Relaxed surfaces of Mn3Fe8Si5 (Pm-3m)

Miller indices refer to the conventional cell with roughly a = 5.5 Å. A slab's termination, or an adsorbate's site, needn't be the most stable one. Unless it was free, the lattice is the bulk crystal's, which may come from another functional.

A (110) slab (48 Fe, 18 Mn and 30 Si atoms), relaxed in RPBE with the first 48 atoms held:
96
Lattice="7.9407 0 0 0.0144 11.2248 0 0 0 24.235" pbc="T T F"
Mn 0 0 5.771
Si 3.97 0 5.781
Mn 0.007 5.612 5.771
Si 3.978 5.612 5.781
Fe 2.022 1.384 5.922
Fe 5.898 1.433 5.919
Si 0.004 2.806 5.927
Si 3.974 2.806 5.95
Fe 2.05 4.18 5.919
Fe 5.926 4.229 5.922
Fe 2.029 6.996 5.922
Fe 5.905 7.045 5.919
Si 0.011 8.419 5.927
Si 3.981 8.419 5.95
Fe 2.057 9.792 5.919
Fe 5.934 9.841 5.922
Si 5.938 0.003 7.84
Mn 1.979 2.802 7.843
Mn 5.969 2.811 7.843
Si 2.01 5.609 7.84
Si 5.945 5.615 7.84
Mn 1.986 8.414 7.843
Mn 5.976 8.423 7.843
Si 2.017 11.222 7.84
Fe 0.007 1.371 7.922
Fe 3.983 1.391 7.902
Fe 3.965 4.222 7.902
Fe 7.941 4.241 7.922
Fe 0.014 6.984 7.922
Fe 3.99 7.003 7.902
Fe 3.972 9.834 7.902
Fe 7.948 9.853 7.922
Si 0 0 9.857
Mn 3.97 0 9.857
Fe 1.94 1.37 9.857
Fe 5.984 1.368 9.857
Si 0.004 2.806 9.857
Si 3.974 2.806 9.857
Fe 1.964 4.244 9.857
Fe 6.008 4.243 9.857
Si 0.007 5.612 9.857
Mn 3.978 5.612 9.857
Fe 1.947 6.982 9.857
Fe 5.991 6.98 9.857
Si 0.011 8.419 9.857
Si 3.981 8.419 9.857
Fe 1.971 9.857 9.857
Fe 6.015 9.855 9.857
Fe 0.004 1.389 11.792
Mn 1.987 2.809 11.838
Mn 5.961 2.803 11.838
Fe 7.944 4.224 11.792
Fe 0.011 7.001 11.792
Mn 1.994 8.422 11.838
Mn 5.968 8.415 11.838
Fe 7.951 9.836 11.792
Si 1.983 0.002 11.85
Fe 3.978 1.4 11.856
Fe 3.969 4.212 11.856
Si 1.99 5.614 11.85
Si 5.965 5.611 11.85
Fe 3.986 7.012 11.856
Fe 3.977 9.825 11.856
Si 5.973 11.223 11.85
Si 3.97 0 13.737
Si 3.978 5.612 13.737
Mn 0 0 13.827
Fe 2.008 1.397 13.8
Fe 5.932 1.379 13.817
Si 0.004 2.806 13.794
Fe 2.016 4.233 13.817
Fe 5.94 4.216 13.8
Mn 0.007 5.612 13.827
Fe 2.015 7.009 13.8
Fe 5.939 6.992 13.817
Si 0.011 8.419 13.794
Fe 2.023 9.846 13.817
Fe 5.947 9.828 13.8
Si 3.974 2.806 13.861
Si 3.981 8.419 13.861
Fe 4.034 1.254 15.698
Fe 7.895 1.417 15.731
Fe 0.052 4.195 15.731
Fe 3.914 4.358 15.698
Fe 4.041 6.867 15.698
Fe 7.903 7.029 15.731
Fe 0.06 9.808 15.731
Fe 3.921 9.971 15.698
Si 1.906 0.065 15.883
Mn 2.041 2.79 15.945
Mn 5.907 2.823 15.945
Si 6.042 5.547 15.883
Si 1.913 5.677 15.883
Mn 2.048 8.402 15.945
Mn 5.914 8.435 15.945
Si 6.049 11.16 15.883

A (110) slab (48 Fe, 18 Mn and 30 Si atoms), relaxed in RPBE with the first 48 atoms held:
96
Lattice="7.9407 0 0 0.0144 11.2248 0 0 0 24.235" pbc="T T F"
Mn 2.032 2.788 5.795
Mn 5.916 2.824 5.795
Mn 2.04 8.4 5.795
Mn 5.923 8.437 5.795
Si 1.913 0.064 5.853
Si 6.035 5.548 5.853
Si 1.92 5.677 5.853
Si 6.042 11.16 5.853
Fe 4.034 1.269 6.029
Fe 7.896 1.412 6
Fe 0.052 4.2 6
Fe 3.914 4.344 6.029
Fe 4.041 6.881 6.029
Fe 7.903 7.025 6
Fe 0.06 9.813 6
Fe 3.921 9.956 6.029
Mn 0 0 7.904
Fe 2.006 1.394 7.934
Fe 5.934 1.381 7.913
Si 0.004 2.806 7.936
Si 3.974 2.806 7.871
Fe 2.014 4.232 7.913
Fe 5.941 4.218 7.934
Mn 0.007 5.612 7.904
Fe 2.014 7.007 7.934
Fe 5.941 6.993 7.913
Si 0.011 8.419 7.936
Si 3.981 8.419 7.871
Fe 2.021 9.844 7.913
Fe 5.949 9.83 7.934
Si 3.97 0 7.971
Si 3.978 5.612 7.971
Si 1.985 0 9.895
Si 5.956 0 9.895
Fe 0.013 1.384 9.933
Fe 3.984 1.384 9.857
Mn 1.989 2.806 9.895
Mn 5.959 2.806 9.895
Fe 3.964 4.228 9.857
Fe 7.935 4.228 9.933
Si 1.992 5.612 9.895
Si 5.963 5.612 9.895
Fe 0.02 6.997 9.933
Fe 3.991 6.997 9.857
Mn 1.996 8.419 9.895
Mn 5.966 8.419 9.895
Fe 3.972 9.841 9.857
Fe 7.942 9.841 9.933
Si 0 0 11.879
Mn 3.97 0 11.861
Fe 1.953 1.375 11.869
Fe 5.989 1.378 11.871
Si 0.004 2.806 11.895
Si 3.974 2.806 11.871
Fe 1.959 4.234 11.871
Fe 5.995 4.238 11.869
Si 0.007 5.612 11.879
Mn 3.978 5.612 11.861
Fe 1.96 6.987 11.869
Fe 5.996 6.991 11.871
Si 0.011 8.419 11.895
Si 3.981 8.419 11.871
Fe 1.966 9.846 11.871
Fe 6.002 9.85 11.869
Fe 0.009 1.37 13.812
Fe 3.984 1.39 13.824
Fe 3.964 4.223 13.824
Fe 7.939 4.243 13.812
Fe 0.016 6.982 13.812
Fe 3.991 7.002 13.824
Fe 3.972 9.835 13.824
Fe 7.946 9.855 13.812
Si 5.937 0.004 13.887
Mn 1.98 2.801 13.889
Mn 5.968 2.811 13.889
Si 2.011 5.608 13.887
Si 5.944 5.616 13.887
Mn 1.987 8.413 13.889
Mn 5.975 8.424 13.889
Si 2.019 11.221 13.887
Fe 2.022 1.382 15.808
Fe 5.898 1.433 15.81
Si 0.004 2.806 15.808
Si 3.974 2.806 15.776
Fe 2.05 4.179 15.81
Fe 5.926 4.23 15.808
Fe 2.029 6.995 15.808
Fe 5.905 7.045 15.81
Si 0.011 8.419 15.808
Si 3.981 8.419 15.776
Fe 2.058 9.792 15.81
Fe 5.933 9.843 15.808
Si 3.97 0 15.949
Si 3.978 5.612 15.949
Mn 0 0 15.966
Mn 0.007 5.612 15.966

A (110) slab with CO2H added as an adsorbate (1 C, 48 Fe, 1 H, 18 Mn, 2 O and 30 Si atoms, net moment 1.2 μB), relaxed in RPBE with the first 48 atoms held:
100
Lattice="7.9407 0 0 0.0144 11.2248 0 0 0 24.235" pbc="T T F"
Mn 2.032 2.788 5.795
Mn 5.916 2.824 5.795
Mn 2.04 8.4 5.795
Mn 5.923 8.437 5.795
Si 1.913 0.064 5.853
Si 6.035 5.548 5.853
Si 1.92 5.677 5.853
Si 6.042 11.16 5.853
Fe 4.034 1.269 6.029
Fe 7.896 1.412 6
Fe 0.052 4.2 6
Fe 3.914 4.344 6.029
Fe 4.041 6.881 6.029
Fe 7.903 7.025 6
Fe 0.06 9.813 6
Fe 3.921 9.956 6.029
Mn 0 0 7.904
Fe 2.006 1.394 7.934
Fe 5.934 1.381 7.913
Si 0.004 2.806 7.936
Si 3.974 2.806 7.871
Fe 2.014 4.232 7.913
Fe 5.941 4.218 7.934
Mn 0.007 5.612 7.904
Fe 2.014 7.007 7.934
Fe 5.941 6.993 7.913
Si 0.011 8.419 7.936
Si 3.981 8.419 7.871
Fe 2.021 9.844 7.913
Fe 5.949 9.83 7.934
Si 3.97 0 7.971
Si 3.978 5.612 7.971
Si 1.985 0 9.895
Si 5.956 0 9.895
Fe 0.013 1.384 9.933
Fe 3.984 1.384 9.857
Mn 1.989 2.806 9.895
Mn 5.959 2.806 9.895
Fe 3.964 4.228 9.857
Fe 7.935 4.228 9.933
Si 1.992 5.612 9.895
Si 5.963 5.612 9.895
Fe 0.02 6.997 9.933
Fe 3.991 6.997 9.857
Mn 1.996 8.419 9.895
Mn 5.966 8.419 9.895
Fe 3.972 9.841 9.857
Fe 7.942 9.841 9.933
Mn 3.969 0.005 11.867
Fe 1.951 1.373 11.881
Fe 5.98 1.379 11.875
Si 3.972 2.803 11.878
Si 7.943 2.802 11.895
Fe 1.964 4.231 11.869
Fe 5.993 4.233 11.87
Si 0.01 5.605 11.868
Mn 3.979 5.617 11.861
Fe 1.958 6.987 11.862
Fe 6.002 6.987 11.866
Si 0.013 8.426 11.894
Si 3.985 8.414 11.866
Fe 1.974 9.853 11.868
Fe 6.002 9.85 11.871
Si 0.014 11.223 11.887
Fe 7.941 1.374 13.824
Fe 3.962 4.229 13.819
Fe 7.942 4.243 13.801
Fe 0.026 6.972 13.796
Fe 3.999 7.007 13.833
Fe 0.018 9.849 13.819
Fe 3.975 9.828 13.82
Si 1.988 0.011 13.905
Si 5.952 0.01 13.885
Fe 3.971 1.388 13.852
Mn 1.981 2.796 13.904
Mn 5.963 2.812 13.898
Si 2.019 5.608 13.883
Si 5.947 5.622 13.882
Mn 1.998 8.409 13.864
Mn 5.984 8.409 13.876
Fe 5.862 1.442 15.834
Si 0.007 2.835 15.782
Si 3.987 2.883 15.8
Fe 2.039 4.203 15.805
Fe 5.941 4.258 15.807
Fe 2.053 7.008 15.778
Fe 5.902 7.048 15.819
Si 0.059 8.386 15.767
Si 3.981 8.453 15.802
Fe 6.024 9.818 15.775
Fe 2.098 9.875 15.83
Fe 2.16 1.365 15.876
Si 3.976 5.613 15.947
Si 4.081 11.118 15.877
Mn 0.02 5.625 15.957
Mn 0.037 0.061 16.057
C 1.765 10.549 17.58
O 1.464 0.595 17.707
H 1.954 8.955 18.544
O 1.765 9.89 18.756

A (110) slab with CO2H added as an adsorbate (1 C, 48 Fe, 1 H, 18 Mn, 2 O and 30 Si atoms, net moment 4.4 μB), relaxed in RPBE with the first 48 atoms held:
100
Lattice="7.9407 0 0 0.0144 11.2248 0 0 0 24.235" pbc="T T F"
Mn 0 0 5.771
Si 3.97 0 5.781
Mn 0.007 5.612 5.771
Si 3.978 5.612 5.781
Fe 2.022 1.384 5.922
Fe 5.898 1.433 5.919
Si 0.004 2.806 5.927
Si 3.974 2.806 5.95
Fe 2.05 4.18 5.919
Fe 5.926 4.229 5.922
Fe 2.029 6.996 5.922
Fe 5.905 7.045 5.919
Si 0.011 8.419 5.927
Si 3.981 8.419 5.95
Fe 2.057 9.792 5.919
Fe 5.934 9.841 5.922
Si 5.938 0.003 7.84
Mn 1.979 2.802 7.843
Mn 5.969 2.811 7.843
Si 2.01 5.609 7.84
Si 5.945 5.615 7.84
Mn 1.986 8.414 7.843
Mn 5.976 8.423 7.843
Si 2.017 11.222 7.84
Fe 0.007 1.371 7.922
Fe 3.983 1.391 7.902
Fe 3.965 4.222 7.902
Fe 7.941 4.241 7.922
Fe 0.014 6.984 7.922
Fe 3.99 7.003 7.902
Fe 3.972 9.834 7.902
Fe 7.948 9.853 7.922
Si 0 0 9.857
Mn 3.97 0 9.857
Fe 1.94 1.37 9.857
Fe 5.984 1.368 9.857
Si 0.004 2.806 9.857
Si 3.974 2.806 9.857
Fe 1.964 4.244 9.857
Fe 6.008 4.243 9.857
Si 0.007 5.612 9.857
Mn 3.978 5.612 9.857
Fe 1.947 6.982 9.857
Fe 5.991 6.98 9.857
Si 0.011 8.419 9.857
Si 3.981 8.419 9.857
Fe 1.971 9.857 9.857
Fe 6.015 9.855 9.857
Fe 0.001 1.384 11.784
Mn 1.983 2.807 11.811
Mn 5.961 2.801 11.825
Fe 3.97 4.211 11.841
Fe 7.943 4.224 11.78
Si 1.992 5.625 11.849
Si 5.967 5.615 11.846
Fe 0.016 7.005 11.798
Mn 5.97 8.423 11.846
Fe 0.013 9.839 11.802
Fe 3.975 1.392 11.853
Fe 3.988 7.016 11.861
Mn 2.001 8.421 11.858
Fe 3.977 9.823 11.873
Si 1.998 11.214 11.859
Si 5.973 11.216 11.853
Si 3.978 5.596 13.738
Mn 0.002 0.008 13.835
Fe 1.998 1.411 13.774
Fe 5.92 1.385 13.809
Si 3.964 2.809 13.824
Si 7.93 2.819 13.774
Fe 2.01 4.211 13.77
Fe 5.936 4.211 13.776
Mn 0.018 5.599 13.822
Fe 2.045 6.998 13.834
Fe 5.938 6.99 13.799
Si 0.026 8.425 13.805
Fe 5.938 9.834 13.821
Si 3.989 11.22 13.764
Si 3.995 8.406 13.915
Fe 2.065 9.841 13.861
Fe 4.017 1.305 15.698
Fe 0.015 1.467 15.72
Fe 7.945 4.18 15.706
Fe 4.009 4.321 15.657
Fe 7.929 7.015 15.711
Fe 0.068 9.825 15.72
Si 1.889 0.123 15.827
Si 6.049 5.581 15.824
Fe 3.999 6.867 15.782
Si 6.079 0.005 15.878
Mn 5.945 2.821 15.924
Mn 2.059 2.859 15.889
Si 1.916 5.584 15.858
Fe 3.925 10.028 15.859
Mn 2.031 8.347 16.039
Mn 5.937 8.431 15.95
C 4.001 7.818 17.441
O 3.271 8.92 17.563
H 4.956 6.577 18.487
O 4.474 7.412 18.645

A (110) slab with CO2H added as an adsorbate (1 C, 48 Fe, 1 H, 18 Mn, 2 O and 30 Si atoms, net moment 3.2 μB), relaxed in RPBE with the first 48 atoms held:
100
Lattice="7.9407 0 0 0.0144 11.2248 0 0 0 24.235" pbc="T T F"
Mn 2.032 2.788 5.795
Mn 5.916 2.824 5.795
Mn 2.04 8.4 5.795
Mn 5.923 8.437 5.795
Si 1.913 0.064 5.853
Si 6.035 5.548 5.853
Si 1.92 5.677 5.853
Si 6.042 11.16 5.853
Fe 4.034 1.269 6.029
Fe 7.896 1.412 6
Fe 0.052 4.2 6
Fe 3.914 4.344 6.029
Fe 4.041 6.881 6.029
Fe 7.903 7.025 6
Fe 0.06 9.813 6
Fe 3.921 9.956 6.029
Mn 0 0 7.904
Fe 2.006 1.394 7.934
Fe 5.934 1.381 7.913
Si 0.004 2.806 7.936
Si 3.974 2.806 7.871
Fe 2.014 4.232 7.913
Fe 5.941 4.218 7.934
Mn 0.007 5.612 7.904
Fe 2.014 7.007 7.934
Fe 5.941 6.993 7.913
Si 0.011 8.419 7.936
Si 3.981 8.419 7.871
Fe 2.021 9.844 7.913
Fe 5.949 9.83 7.934
Si 3.97 0 7.971
Si 3.978 5.612 7.971
Si 1.985 0 9.895
Si 5.956 0 9.895
Fe 0.013 1.384 9.933
Fe 3.984 1.384 9.857
Mn 1.989 2.806 9.895
Mn 5.959 2.806 9.895
Fe 3.964 4.228 9.857
Fe 7.935 4.228 9.933
Si 1.992 5.612 9.895
Si 5.963 5.612 9.895
Fe 0.02 6.997 9.933
Fe 3.991 6.997 9.857
Mn 1.996 8.419 9.895
Mn 5.966 8.419 9.895
Fe 3.972 9.841 9.857
Fe 7.942 9.841 9.933
Mn 3.972 0.001 11.853
Fe 1.955 1.378 11.86
Fe 5.99 1.375 11.862
Si 3.978 2.81 11.865
Si 7.943 2.82 11.899
Fe 1.961 4.239 11.87
Fe 5.997 4.247 11.871
Mn 3.985 5.614 11.864
Si 7.947 5.611 11.897
Fe 1.962 6.988 11.875
Fe 6.001 6.986 11.888
Si 0.012 8.41 11.902
Si 3.984 8.414 11.871
Fe 1.968 9.848 11.863
Fe 6 9.833 11.88
Si 0.014 11.223 11.863
Fe 0.005 1.365 13.789
Fe 3.983 1.399 13.814
Fe 3.972 4.226 13.816
Fe 0.01 4.251 13.847
Fe 0.023 6.986 13.849
Fe 4.009 7.002 13.845
Fe 3.975 9.84 13.807
Fe 0.012 9.867 13.795
Si 2.007 0.007 13.871
Si 5.934 0.005 13.869
Mn 1.985 2.795 13.872
Mn 5.97 2.812 13.87
Si 2.011 5.615 13.883
Si 5.968 5.633 13.946
Mn 1.996 8.428 13.881
Mn 5.978 8.403 13.926
Fe 2.032 1.391 15.782
Fe 5.898 1.413 15.785
Si 7.931 2.743 15.794
Si 3.965 2.785 15.802
Fe 2.013 4.171 15.806
Fe 5.91 4.177 15.78
Fe 2.047 7.022 15.777
Si 0.031 8.478 15.761
Si 3.961 8.48 15.757
Fe 2.055 9.837 15.792
Fe 5.929 9.861 15.776
Si 3.969 0.023 15.942
Si 3.958 5.557 15.872
Mn 0 0.012 15.96
Fe 5.847 7.06 15.986
Mn 7.926 5.586 16.109
O 6.02 7.072 17.999
O 7.804 5.671 18.098
C 6.898 6.406 18.621
H 6.888 6.465 19.724

A (110) slab with H added as an adsorbate (48 Fe, 1 H, 18 Mn and 30 Si atoms, net moment 0.1 μB), relaxed in RPBE with the first 48 atoms held:
97
Lattice="7.9407 0 0 0.0144 11.2248 0 0 0 24.235" pbc="T T F"
Mn 2.032 2.788 5.795
Mn 5.916 2.824 5.795
Mn 2.04 8.4 5.795
Mn 5.923 8.437 5.795
Si 1.913 0.064 5.853
Si 6.035 5.548 5.853
Si 1.92 5.677 5.853
Si 6.042 11.16 5.853
Fe 4.034 1.269 6.029
Fe 7.896 1.412 6
Fe 0.052 4.2 6
Fe 3.914 4.344 6.029
Fe 4.041 6.881 6.029
Fe 7.903 7.025 6
Fe 0.06 9.813 6
Fe 3.921 9.956 6.029
Mn 0 0 7.904
Fe 2.006 1.394 7.934
Fe 5.934 1.381 7.913
Si 0.004 2.806 7.936
Si 3.974 2.806 7.871
Fe 2.014 4.232 7.913
Fe 5.941 4.218 7.934
Mn 0.007 5.612 7.904
Fe 2.014 7.007 7.934
Fe 5.941 6.993 7.913
Si 0.011 8.419 7.936
Si 3.981 8.419 7.871
Fe 2.021 9.844 7.913
Fe 5.949 9.83 7.934
Si 3.97 0 7.971
Si 3.978 5.612 7.971
Si 1.985 0 9.895
Si 5.956 0 9.895
Fe 0.013 1.384 9.933
Fe 3.984 1.384 9.857
Mn 1.989 2.806 9.895
Mn 5.959 2.806 9.895
Fe 3.964 4.228 9.857
Fe 7.935 4.228 9.933
Si 1.992 5.612 9.895
Si 5.963 5.612 9.895
Fe 0.02 6.997 9.933
Fe 3.991 6.997 9.857
Mn 1.996 8.419 9.895
Mn 5.966 8.419 9.895
Fe 3.972 9.841 9.857
Fe 7.942 9.841 9.933
Si 0 0 11.877
Mn 3.971 -0.001 11.859
Fe 1.955 1.376 11.871
Fe 5.988 1.377 11.869
Si 0.004 2.807 11.894
Si 3.973 2.808 11.87
Fe 1.958 4.238 11.87
Fe 5.995 4.233 11.877
Mn 3.978 5.612 11.862
Si 7.945 5.613 11.881
Fe 1.96 6.986 11.869
Fe 5.995 6.994 11.877
Si 0.011 8.418 11.895
Si 3.981 8.417 11.869
Fe 1.968 9.845 11.873
Fe 6.003 9.849 11.869
Fe 0.01 1.37 13.808
Fe 3.983 1.39 13.823
Fe 3.967 4.222 13.825
Fe 7.937 4.243 13.815
Fe 0.015 6.986 13.814
Fe 3.994 7.004 13.824
Fe 3.976 9.833 13.825
Fe 7.951 9.856 13.811
Si 5.94 0.001 13.874
Mn 1.979 2.812 13.886
Mn 5.968 2.799 13.895
Si 2.011 5.607 13.892
Si 5.944 5.618 13.89
Mn 1.988 8.405 13.887
Mn 5.979 8.435 13.898
Si 2.014 11.217 13.884
Fe 2.011 1.397 15.788
Fe 5.881 1.372 15.831
Si 3.985 2.802 15.781
Si 7.918 2.797 15.81
Fe 2.05 4.177 15.819
Fe 5.916 4.22 15.793
Fe 2.028 6.994 15.813
Fe 5.911 7.051 15.806
Si 3.985 8.409 15.785
Si 7.937 8.432 15.813
Fe 2.051 9.77 15.804
Fe 5.897 9.868 15.826
Si 3.911 0 15.878
Si 3.984 5.615 15.95
Mn 0.019 0.006 15.972
Mn 7.943 5.615 15.973
H 6.379 0.046 16.865

A (110) slab with H added as an adsorbate (48 Fe, 1 H, 18 Mn and 30 Si atoms, net moment 1.5 μB), relaxed in RPBE with the first 48 atoms held:
97
Lattice="7.9407 0 0 0.0144 11.2248 0 0 0 24.235" pbc="T T F"
Mn 0 0 5.771
Si 3.97 0 5.781
Mn 0.007 5.612 5.771
Si 3.978 5.612 5.781
Fe 2.022 1.384 5.922
Fe 5.898 1.433 5.919
Si 0.004 2.806 5.927
Si 3.974 2.806 5.95
Fe 2.05 4.18 5.919
Fe 5.926 4.229 5.922
Fe 2.029 6.996 5.922
Fe 5.905 7.045 5.919
Si 0.011 8.419 5.927
Si 3.981 8.419 5.95
Fe 2.057 9.792 5.919
Fe 5.934 9.841 5.922
Si 5.938 0.003 7.84
Mn 1.979 2.802 7.843
Mn 5.969 2.811 7.843
Si 2.01 5.609 7.84
Si 5.945 5.615 7.84
Mn 1.986 8.414 7.843
Mn 5.976 8.423 7.843
Si 2.017 11.222 7.84
Fe 0.007 1.371 7.922
Fe 3.983 1.391 7.902
Fe 3.965 4.222 7.902
Fe 7.941 4.241 7.922
Fe 0.014 6.984 7.922
Fe 3.99 7.003 7.902
Fe 3.972 9.834 7.902
Fe 7.948 9.853 7.922
Si 0 0 9.857
Mn 3.97 0 9.857
Fe 1.94 1.37 9.857
Fe 5.984 1.368 9.857
Si 0.004 2.806 9.857
Si 3.974 2.806 9.857
Fe 1.964 4.244 9.857
Fe 6.008 4.243 9.857
Si 0.007 5.612 9.857
Mn 3.978 5.612 9.857
Fe 1.947 6.982 9.857
Fe 5.991 6.98 9.857
Si 0.011 8.419 9.857
Si 3.981 8.419 9.857
Fe 1.971 9.857 9.857
Fe 6.015 9.855 9.857
Si 1.982 0.001 11.848
Fe 0.003 1.385 11.791
Mn 1.985 2.808 11.831
Mn 5.962 2.805 11.837
Fe 7.944 4.226 11.79
Fe 0.012 7.004 11.791
Mn 1.997 8.42 11.84
Mn 5.969 8.414 11.84
Fe 0.012 9.836 11.791
Fe 3.979 1.404 11.852
Fe 3.969 4.216 11.858
Si 1.992 5.618 11.852
Si 5.964 5.614 11.853
Fe 3.986 7.005 11.867
Fe 3.98 9.823 11.852
Si 5.975 11.223 11.851
Si 3.97 0.004 13.719
Fe 2.009 1.396 13.796
Fe 5.922 1.377 13.826
Si 7.941 2.803 13.789
Fe 1.995 4.226 13.793
Fe 5.956 4.214 13.788
Si 3.972 5.594 13.792
Mn 7.947 5.624 13.823
Fe 2.012 7.012 13.801
Fe 5.947 7.005 13.814
Si 0.018 8.432 13.79
Fe 5.946 9.831 13.801
Fe 2.04 9.853 13.814
Mn 0.02 11.222 13.827
Si 3.966 2.815 13.85
Si 3.984 8.421 13.861
Fe 4.035 1.245 15.717
Fe 7.9 1.411 15.724
Fe 0.065 4.209 15.732
Fe 3.969 4.271 15.676
Fe 4.052 6.928 15.681
Fe 0.059 9.805 15.734
Fe 3.926 9.968 15.711
Fe 7.933 6.981 15.762
Si 1.896 0.065 15.876
Mn 2.047 2.801 15.926
Mn 5.93 2.84 15.92
Si 2.001 5.637 15.861
Si 6.004 5.55 15.854
Si 6.067 11.153 15.882
Mn 2.04 8.398 15.992
Mn 5.956 8.43 15.985
H 7.895 8.425 16.798

A (110) slab with O added as an adsorbate (48 Fe, 18 Mn, 1 O and 30 Si atoms), relaxed in RPBE with the first 48 atoms held:
97
Lattice="7.9407 0 0 0.0144 11.2248 0 0 0 24.235" pbc="T T F"
Mn 0 0 5.771
Si 3.97 0 5.781
Mn 0.007 5.612 5.771
Si 3.978 5.612 5.781
Fe 2.022 1.384 5.922
Fe 5.898 1.433 5.919
Si 0.004 2.806 5.927
Si 3.974 2.806 5.95
Fe 2.05 4.18 5.919
Fe 5.926 4.229 5.922
Fe 2.029 6.996 5.922
Fe 5.905 7.045 5.919
Si 0.011 8.419 5.927
Si 3.981 8.419 5.95
Fe 2.057 9.792 5.919
Fe 5.934 9.841 5.922
Si 5.938 0.003 7.84
Mn 1.979 2.802 7.843
Mn 5.969 2.811 7.843
Si 2.01 5.609 7.84
Si 5.945 5.615 7.84
Mn 1.986 8.414 7.843
Mn 5.976 8.423 7.843
Si 2.017 11.222 7.84
Fe 0.007 1.371 7.922
Fe 3.983 1.391 7.902
Fe 3.965 4.222 7.902
Fe 7.941 4.241 7.922
Fe 0.014 6.984 7.922
Fe 3.99 7.003 7.902
Fe 3.972 9.834 7.902
Fe 7.948 9.853 7.922
Si 0 0 9.857
Mn 3.97 0 9.857
Fe 1.94 1.37 9.857
Fe 5.984 1.368 9.857
Si 0.004 2.806 9.857
Si 3.974 2.806 9.857
Fe 1.964 4.244 9.857
Fe 6.008 4.243 9.857
Si 0.007 5.612 9.857
Mn 3.978 5.612 9.857
Fe 1.947 6.982 9.857
Fe 5.991 6.98 9.857
Si 0.011 8.419 9.857
Si 3.981 8.419 9.857
Fe 1.971 9.857 9.857
Fe 6.015 9.855 9.857
Fe 0.004 1.379 11.786
Fe 3.978 1.4 11.845
Mn 1.983 2.811 11.824
Mn 5.964 2.801 11.824
Fe 3.97 4.213 11.845
Fe 7.944 4.234 11.786
Fe 0.013 7.008 11.801
Fe 7.949 9.829 11.801
Si 1.99 5.624 11.855
Si 5.966 5.622 11.859
Fe 3.989 7.004 11.851
Mn 1.993 8.42 11.858
Mn 5.969 8.417 11.858
Fe 3.973 9.833 11.851
Si 1.996 11.215 11.859
Si 5.972 11.214 11.856
Si 3.974 0.024 13.737
Si 3.974 5.589 13.736
Fe 2 1.406 13.777
Fe 5.943 1.385 13.797
Si 0.003 2.806 13.764
Si 3.974 2.806 13.832
Fe 2.005 4.227 13.797
Fe 5.947 4.207 13.777
Mn 7.943 5.617 13.837
Fe 2.041 7.005 13.838
Si 0.011 8.419 13.82
Si 3.981 8.419 13.796
Fe 5.921 9.832 13.838
Mn 0.018 11.22 13.837
Fe 5.909 6.991 13.86
Fe 2.052 9.846 13.86
Fe 4.015 1.263 15.669
Fe 7.906 1.471 15.711
Fe 0.041 4.142 15.711
Fe 3.932 4.35 15.669
Fe 4.062 6.758 15.83
Fe 7.901 7.035 15.759
Fe 0.061 9.802 15.76
Fe 3.898 10.079 15.831
Si 6.065 0.007 15.886
Si 1.865 0.126 15.865
Mn 2.055 2.801 15.919
Mn 5.891 2.812 15.919
Si 6.081 5.488 15.866
Si 1.882 5.605 15.886
Mn 2.062 8.333 16.097
Mn 5.9 8.5 16.096
O 3.977 8.419 16.841
